Relaxed surfaces of HgTeSe2 (P42/ncm)

Miller indices refer to the conventional cell with roughly a = 6.0 Å, c = 14.3 Å. A slab's termination, or an adsorbate's site, needn't be the most stable one. Unless it was free, the lattice is the bulk crystal's, which may come from another functional.

A (001) slab (4 Hg, 8 Se and 4 Te atoms), relaxed in r2SCAN+rVV10:
16
Lattice="5.9894 0 0 0 5.9894 0 0 0 27.8142" pbc="T T F"
Te 4.492 4.492 7.236
Se 2.999 2.999 8.631
Se 5.986 5.986 8.631
Hg 4.492 1.497 10.258
Hg 1.497 4.492 10.258
Se 2.975 0.02 11.872
Se 0.02 2.975 11.872
Te 1.497 1.497 13.392
Te 4.492 4.492 14.423
Se 5.97 3.015 15.942
Se 3.015 5.97 15.942
Hg 4.492 1.497 17.556
Hg 1.497 4.492 17.556
Se 0.004 0.004 19.183
Se 2.991 2.991 19.183
Te 1.497 1.497 20.578

A (102) slab (12 Hg, 24 Se and 12 Te atoms), relaxed in r2SCAN+rVV10 with the first 16 atoms held:
48
Lattice="5.9894 0 0 0 18.6723 0 0 0 25.9308" pbc="T T F"
Se 0.03 0.121 11.724
Se 2.965 9.457 11.724
Hg 4.492 7.28 11.817
Hg 4.492 16.616 11.817
Se 3.024 5.064 11.955
Se 5.96 14.401 11.955
Te 4.492 2.907 12.064
Te 4.492 12.243 12.064
Te 1.497 0.396 13.867
Te 1.497 9.732 13.867
Se 0.03 7.574 13.976
Se 2.965 16.91 13.976
Hg 1.497 5.359 14.114
Hg 1.497 14.695 14.114
Se 5.96 3.181 14.206
Se 3.024 12.518 14.206
Se 0.572 3.509 6.906
Se 2.423 12.845 6.906
Se 3.474 8.839 7.3
Se 5.511 18.176 7.3
Te 4.729 6.659 7.553
Te 4.255 15.995 7.553
Hg 4.691 2.288 7.957
Hg 4.293 11.624 7.957
Te 1.57 3.985 9.221
Te 1.425 13.321 9.221
Hg 1.854 8.853 9.29
Hg 1.14 18.189 9.29
Se 2.871 1.748 9.565
Se 0.124 11.084 9.565
Se 0.124 6.874 9.687
Se 2.871 16.21 9.687
Se 3.119 5.765 16.244
Se 5.865 15.101 16.244
Se 3.119 1.555 16.366
Se 5.865 10.891 16.366
Hg 4.849 3.786 16.641
Hg 4.135 13.122 16.641
Te 4.564 8.654 16.71
Te 4.42 17.99 16.71
Hg 1.298 1.015 17.974
Hg 1.697 10.351 17.974
Te 1.734 5.98 18.378
Te 1.26 15.316 18.378
Se 0.479 3.799 18.631
Se 2.516 13.135 18.631
Se 3.567 9.129 19.025
Se 5.418 18.466 19.025

A (110) slab (12 Hg, 24 Se and 12 Te atoms), relaxed in r2SCAN+rVV10 with the first 16 atoms held:
48
Lattice="8.4704 0 0 0 14.3234 0 0 0 24.8899" pbc="T T F"
Te 4.235 0.385 11.365
Se 2.16 1.97 11.365
Se 6.311 1.97 11.365
Te 0 6.777 11.365
Te 4.235 7.546 11.365
Se 2.076 12.354 11.365
Se 6.395 12.354 11.365
Te 0 13.939 11.365
Se 0 5.192 13.441
Se 4.235 9.132 13.441
Hg 2.118 3.581 13.483
Hg 6.353 3.581 13.483
Se 4.235 5.192 13.525
Se 0 9.132 13.525
Hg 2.118 10.743 13.483
Hg 6.353 10.743 13.483
Se 1.966 2.226 6.654
Se 6.504 2.226 6.654
Se 2.269 12.098 6.654
Se 6.201 12.098 6.654
Te 0 0.643 6.956
Te 4.235 13.68 6.956
Te 4.235 7.009 7.768
Te 0 7.314 7.768
Hg 2.288 3.173 8.974
Hg 6.183 3.173 8.974
Hg 1.947 11.151 8.974
Hg 6.523 11.151 8.974
Se 0 5.151 9.266
Se 4.235 9.173 9.266
Se 4.235 5.139 9.487
Se 0 9.184 9.487
Te 0 0.442 15.748
Se 2.096 2.004 15.672
Se 6.375 2.004 15.672
Te 4.235 6.739 15.713
Te 0 7.585 15.713
Se 2.139 12.319 15.672
Se 6.331 12.319 15.672
Te 4.235 13.881 15.748
Hg 1.732 4.078 17.157
Hg 6.739 4.078 17.157
Hg 2.503 10.245 17.157
Hg 5.967 10.245 17.157
Se 4.235 4.988 17.57
Se 0 9.336 17.57
Se 0 5.628 18.096
Se 4.235 8.696 18.096

A (103) slab (12 Hg, 24 Se and 12 Te atoms), relaxed in r2SCAN+rVV10 with the first 22 atoms held:
48
Lattice="5.9894 0 0 0 22.9787 0 0 0 26.7255" pbc="T T F"
Se 5.96 5.715 11.151
Se 5.96 17.158 11.188
Hg 1.497 7.867 11.496
Hg 4.492 19.356 11.496
Se 0.03 10.065 11.804
Se 0.03 21.508 11.841
Te 1.497 12.201 12.129
Te 4.492 1.191 12.73
Se 3.024 14.863 13.018
Se 3.024 3.327 13.055
Hg 4.492 5.525 13.363
Hg 1.497 17.015 13.363
Se 2.965 7.677 13.708
Se 2.965 19.213 13.671
Te 1.497 21.349 13.995
Te 4.492 10.339 14.597
Se 5.96 1.032 14.885
Se 5.96 12.475 14.922
Hg 1.497 3.184 15.229
Hg 4.492 14.673 15.229
Se 0.03 5.382 15.537
Se 0.03 16.825 15.574
Te 4.346 19.537 7.355
Se 5.463 21.776 7.564
Se 0.476 2.919 7.793
Hg 4.611 1.538 8.628
Te 4.491 6.118 9.113
Se 2.846 19.209 9.387
Hg 1.237 21.265 9.367
Se 3.186 8.243 9.485
Se 2.379 12.426 9.715
Se 2.775 0.64 10.031
Te 1.514 2.909 10.134
Hg 4.192 10.814 10.238
Te 4.374 15.177 10.865
Te 1.616 7.363 15.861
Hg 1.797 11.726 16.487
Te 4.475 19.631 16.591
Se 3.215 21.9 16.695
Se 3.611 10.114 17.01
Se 2.804 14.297 17.241
Se 3.144 3.331 17.339
Hg 4.753 1.275 17.358
Te 1.499 16.422 17.613
Hg 1.379 21.002 18.097
Se 5.513 19.621 18.933
Se 0.527 0.764 19.161
Te 1.643 3.003 19.37
